Relaxed structures: C2/m HgCdO2(100) on Pm-3m Ca3PN(110)

4 cells of HgCdO2(100) on 3 of Ca3PN(110), with [001] along [1-10]; the film is strained by +2.7% and +1.7% in the plane and −2.9% along its normal. The learned potential PET-MAD placed the film on the substrate, for up to three pairs of terminations. DFT then relaxed up to 6 Å on each side of the interface, with the rest of the substrate held and the rest of the film rigid, and the same atoms of each slab alone.

The interface (63 Ca, 32 Cd, 32 Hg, 21 N, 64 O and 21 P atoms), relaxed in r2SCAN+rVV10:
233
Lattice="0 6.6432 0 -14.0923 0 0 0 0 60.48" pbc="T T F"
Ca -11.749 5.434 7.902
Ca -7.052 5.434 7.902
Ca -2.354 5.434 7.902
Ca -9.398 3.083 8.937
Ca -4.7 3.083 8.937
Ca -0.003 3.083 8.937
N -11.748 3.471 8.963
N -7.05 3.471 8.963
N -2.353 3.471 8.963
P -9.402 6.525 9.249
P -4.705 6.525 9.249
P -0.007 6.525 9.249
Ca -11.744 1.42 10.426
Ca -7.047 1.42 10.426
Ca -2.349 1.42 10.426
Ca -11.744 4.696 10.93
Ca -7.047 4.696 10.93
Ca -2.349 4.696 10.93
Ca -9.395 0.044 12.329
Ca -4.698 0.044 12.329
Ca 0 0.044 12.329
N -11.746 6.624 12.319
N -7.048 6.624 12.319
N -2.351 6.624 12.319
P -9.402 3.273 12.392
P -4.704 3.273 12.392
P -0.007 3.273 12.392
Ca -11.744 1.661 13.973
Ca -7.046 1.661 13.973
Ca -2.349 1.661 13.973
Ca -11.744 4.982 13.973
Ca -7.046 4.982 13.973
Ca -2.349 4.982 13.973
P -9.395 0 15.634
P -4.697 0 15.634
P 0 0 15.634
N -11.744 3.322 15.634
Ca -9.395 3.322 15.634
N -7.046 3.322 15.634
Ca -4.697 3.322 15.634
N -2.349 3.322 15.634
Ca 0 3.322 15.634
Ca -11.744 1.661 17.295
Ca -7.046 1.661 17.295
Ca -2.349 1.661 17.295
Ca -11.744 4.982 17.295
Ca -7.046 4.982 17.295
Ca -2.349 4.982 17.295
N -11.744 0 18.956
Ca -9.395 0 18.956
N -7.046 0 18.956
Ca -4.697 0 18.956
N -2.349 0 18.956
Ca 0 0 18.956
P -9.395 3.322 18.956
P -4.697 3.322 18.956
P 0 3.322 18.956
Ca -11.744 1.661 20.616
Ca -7.046 1.661 20.616
Ca -2.349 1.661 20.616
Ca -11.744 4.982 20.616
Ca -7.046 4.982 20.616
Ca -2.349 4.982 20.616
P -9.395 0 22.277
P -4.697 0 22.277
P 0 0 22.277
N -11.744 3.322 22.277
Ca -9.395 3.322 22.277
N -7.046 3.322 22.277
Ca -4.697 3.322 22.277
N -2.349 3.322 22.277
Ca 0 3.322 22.277
Ca -11.744 1.661 23.938
Ca -7.046 1.661 23.938
Ca -2.349 1.661 23.938
Ca -11.744 4.982 23.938
Ca -7.046 4.982 23.938
Ca -2.349 4.982 23.938
P -9.347 3.291 25.336
P -4.749 3.29 25.339
P -0.001 3.302 25.507
Ca -9.367 0.127 25.575
Ca -4.729 0.128 25.578
N -11.71 6.597 25.617
N -7.048 6.601 25.613
N -2.387 6.597 25.62
Ca -0.002 6.536 25.771
Ca -11.385 4.645 27.04
Ca -2.712 4.643 27.04
Ca -7.052 4.636 27.061
Ca -11.674 1.4 27.579
Ca -7.053 1.423 27.572
Ca -2.428 1.399 27.587
P -9.378 6.581 28.632
P -4.728 6.576 28.642
P -0.002 6.567 28.72
Ca -0.002 3.178 28.789
N -11.683 3.379 28.943
N -2.417 3.381 28.946
N -7.058 3.304 29.017
Ca -9.333 2.883 29.696
Ca -4.784 2.898 29.697
Ca -11.765 5.385 30.012
Ca -2.327 5.389 30.011
Ca -7.069 5.286 30.053
O -8.864 4.7 31.52
O -5.295 4.706 31.529
Hg -9.132 0.104 31.7
Hg -4.998 0.112 31.677
O -9.06 2.105 32.015
O -5.072 2.115 32.006
O -12.292 5.181 32.191
O -1.856 5.193 32.202
Cd -7.068 3.171 32.254
Hg -12.403 0.506 32.593
Hg -1.757 0.519 32.603
Cd -10.58 3.653 32.621
Cd -3.574 3.674 32.628
Cd -0.029 3.901 32.667
O -12.435 2.439 33.01
O -1.724 2.452 33.014
O -7.081 3.748 34.429
O -10.449 3.955 34.798
O -3.714 3.962 34.805
O -0.031 4.073 34.898
Hg -7.081 5.711 34.992
Cd -8.783 2.482 35.312
Cd -5.38 2.484 35.313
Cd -12.342 2.639 35.312
Cd -1.818 2.645 35.313
Hg -10.495 5.893 35.271
Hg -3.668 5.899 35.276
Hg -0.033 5.983 35.382
O -7.081 0.979 35.65
O -10.58 1.172 35.746
O -3.582 1.179 35.746
O -0.036 1.26 35.801
O -12.366 2.985 37.489
O -8.843 2.985 37.489
O -5.32 2.985 37.489
O -1.797 2.985 37.489
Cd -10.604 1.577 38.099
Cd -7.081 1.577 38.099
Cd -3.558 1.577 38.099
Cd -0.035 1.577 38.099
Hg -12.365 4.898 38.102
Hg -8.842 4.898 38.102
Hg -5.319 4.898 38.102
Hg -1.796 4.898 38.102
O -12.366 0.169 38.71
O -8.843 0.169 38.71
O -5.32 0.169 38.71
O -1.797 0.169 38.71
O -10.604 2.213 40.317
O -7.081 2.213 40.317
O -3.558 2.213 40.317
O -0.035 2.213 40.317
Cd -12.365 0.804 40.927
Cd -8.842 0.804 40.927
Cd -5.319 0.804 40.927
Cd -1.796 0.804 40.927
Hg -10.603 4.126 40.93
Hg -7.08 4.126 40.93
Hg -3.557 4.126 40.93
Hg -0.034 4.126 40.93
O -10.604 6.04 41.538
O -7.081 6.04 41.538
O -3.558 6.04 41.538
O -0.035 6.04 41.538
O -12.366 1.441 43.145
O -8.843 1.441 43.145
O -5.32 1.441 43.145
O -1.797 1.441 43.145
Cd -10.604 0.032 43.755
Cd -7.081 0.032 43.755
Cd -3.558 0.032 43.755
Cd -0.035 0.032 43.755
Hg -12.365 3.353 43.758
Hg -8.842 3.353 43.758
Hg -5.319 3.353 43.758
Hg -1.796 3.353 43.758
O -12.366 5.267 44.366
O -8.843 5.267 44.366
O -5.32 5.267 44.366
O -1.797 5.267 44.366
O -10.604 0.668 45.973
O -7.081 0.668 45.973
O -3.558 0.668 45.973
O -0.035 0.668 45.973
Hg -10.603 2.581 46.586
Hg -7.08 2.581 46.586
Hg -3.557 2.581 46.586
Hg -0.034 2.581 46.586
Cd -12.365 5.903 46.583
Cd -8.842 5.903 46.583
Cd -5.319 5.903 46.583
Cd -1.796 5.903 46.583
O -10.604 4.495 47.194
O -7.081 4.495 47.194
O -3.558 4.495 47.194
O -0.035 4.495 47.194
O -12.366 6.271 48.877
O -8.843 6.271 48.877
O -5.32 6.271 48.877
O -1.797 6.271 48.877
Hg -12.364 1.538 49.342
Hg -8.841 1.538 49.342
Hg -5.318 1.538 49.342
Hg -1.795 1.538 49.342
Cd -10.605 4.869 49.437
Cd -7.082 4.869 49.437
Cd -3.559 4.869 49.437
Cd -0.035 4.869 49.437
O -12.365 3.446 49.816
O -8.841 3.446 49.816
O -5.318 3.446 49.816
O -1.795 3.446 49.816
O -10.605 5.107 51.788
O -7.082 5.107 51.788
O -3.559 5.107 51.788
O -0.036 5.107 51.788
Cd -12.366 3.629 52.08
Cd -8.843 3.629 52.08
Cd -5.32 3.629 52.08
Cd -1.797 3.629 52.08
Hg -10.602 0.406 52.208
Hg -7.079 0.406 52.208
Hg -3.556 0.406 52.208
Hg -0.033 0.406 52.208
O -10.604 2.343 52.563
O -7.081 2.343 52.563
O -3.558 2.343 52.563
O -0.035 2.343 52.563

The strained slab of C2/m HgCdO2(100) alone (32 Cd, 32 Hg and 64 O atoms), relaxed in r2SCAN+rVV10:
128
Lattice="0 6.6432 0 -14.0923 0 0 0 0 33.6" pbc="T T F"
O -12.376 5.041 6.585
O -8.853 5.041 6.585
O -5.33 5.041 6.585
O -1.807 5.041 6.585
Hg -12.375 0.332 6.954
Hg -8.852 0.332 6.954
Hg -5.329 0.332 6.954
Hg -1.806 0.332 6.954
Cd -10.614 3.751 7.059
Cd -7.091 3.751 7.059
Cd -3.568 3.751 7.059
Cd -0.045 3.751 7.059
O -12.376 2.28 7.358
O -8.853 2.28 7.358
O -5.33 2.28 7.358
O -1.807 2.28 7.358
O -10.614 3.928 9.321
O -7.091 3.928 9.321
O -3.568 3.928 9.321
O -0.045 3.928 9.321
Cd -12.376 2.512 9.714
Cd -8.853 2.512 9.714
Cd -5.33 2.512 9.714
Cd -1.807 2.512 9.714
Hg -10.614 5.84 9.8
Hg -7.091 5.84 9.8
Hg -3.568 5.84 9.8
Hg -0.044 5.84 9.8
O -10.614 1.113 10.262
O -7.091 1.113 10.262
O -3.568 1.113 10.262
O -0.045 1.113 10.262
O -12.376 2.897 11.947
O -8.853 2.897 11.947
O -5.33 2.897 11.947
O -1.807 2.897 11.947
Cd -10.614 1.488 12.558
Cd -7.091 1.488 12.558
Cd -3.568 1.488 12.558
Cd -0.045 1.488 12.558
Hg -12.375 4.809 12.56
Hg -8.852 4.809 12.56
Hg -5.329 4.809 12.56
Hg -1.806 4.809 12.56
O -12.376 0.08 13.168
O -8.853 0.08 13.168
O -5.33 0.08 13.168
O -1.807 0.08 13.168
O -10.614 2.124 14.775
O -7.091 2.124 14.775
O -3.568 2.124 14.775
O -0.045 2.124 14.775
Cd -12.376 0.716 15.386
Cd -8.853 0.716 15.386
Cd -5.329 0.716 15.386
Cd -1.806 0.716 15.386
Hg -10.613 4.037 15.388
Hg -7.09 4.037 15.388
Hg -3.567 4.037 15.388
Hg -0.044 4.037 15.388
O -10.614 5.951 15.996
O -7.091 5.951 15.996
O -3.568 5.951 15.996
O -0.045 5.951 15.996
O -12.376 1.352 17.603
O -8.853 1.352 17.603
O -5.33 1.352 17.603
O -1.807 1.352 17.603
Hg -12.375 3.264 18.216
Hg -8.852 3.264 18.216
Hg -5.329 3.264 18.216
Hg -1.806 3.264 18.216
Cd -10.614 6.586 18.214
Cd -7.091 6.586 18.214
Cd -3.568 6.586 18.214
Cd -0.045 6.586 18.214
O -12.376 5.179 18.824
O -8.853 5.179 18.824
O -5.33 5.179 18.824
O -1.807 5.179 18.824
O -10.614 0.58 20.431
O -7.091 0.58 20.431
O -3.568 0.58 20.431
O -0.045 0.58 20.431
Hg -10.613 2.492 21.044
Hg -7.09 2.492 21.044
Hg -3.567 2.492 21.044
Hg -0.044 2.492 21.044
Cd -12.376 5.814 21.042
Cd -8.853 5.814 21.042
Cd -5.329 5.814 21.042
Cd -1.806 5.814 21.042
O -10.614 4.406 21.652
O -7.091 4.406 21.652
O -3.568 4.406 21.652
O -0.045 4.406 21.652
O -12.376 6.182 23.335
O -8.853 6.182 23.335
O -5.33 6.182 23.335
O -1.807 6.182 23.335
Hg -12.374 1.449 23.8
Hg -8.851 1.449 23.8
Hg -5.328 1.449 23.8
Hg -1.805 1.449 23.8
Cd -10.615 4.78 23.895
Cd -7.092 4.78 23.895
Cd -3.569 4.78 23.895
Cd -0.045 4.78 23.895
O -12.375 3.357 24.274
O -8.852 3.357 24.274
O -5.329 3.357 24.274
O -1.806 3.357 24.274
O -10.615 5.019 26.247
O -7.092 5.019 26.247
O -3.569 5.019 26.247
O -0.046 5.019 26.247
Cd -12.377 3.54 26.538
Cd -8.854 3.54 26.538
Cd -5.33 3.54 26.538
Cd -1.807 3.54 26.538
Hg -10.613 0.318 26.666
Hg -7.089 0.318 26.666
Hg -3.566 0.318 26.666
Hg -0.043 0.318 26.666
O -10.614 2.254 27.022
O -7.091 2.254 27.022
O -3.568 2.254 27.022
O -0.045 2.254 27.022
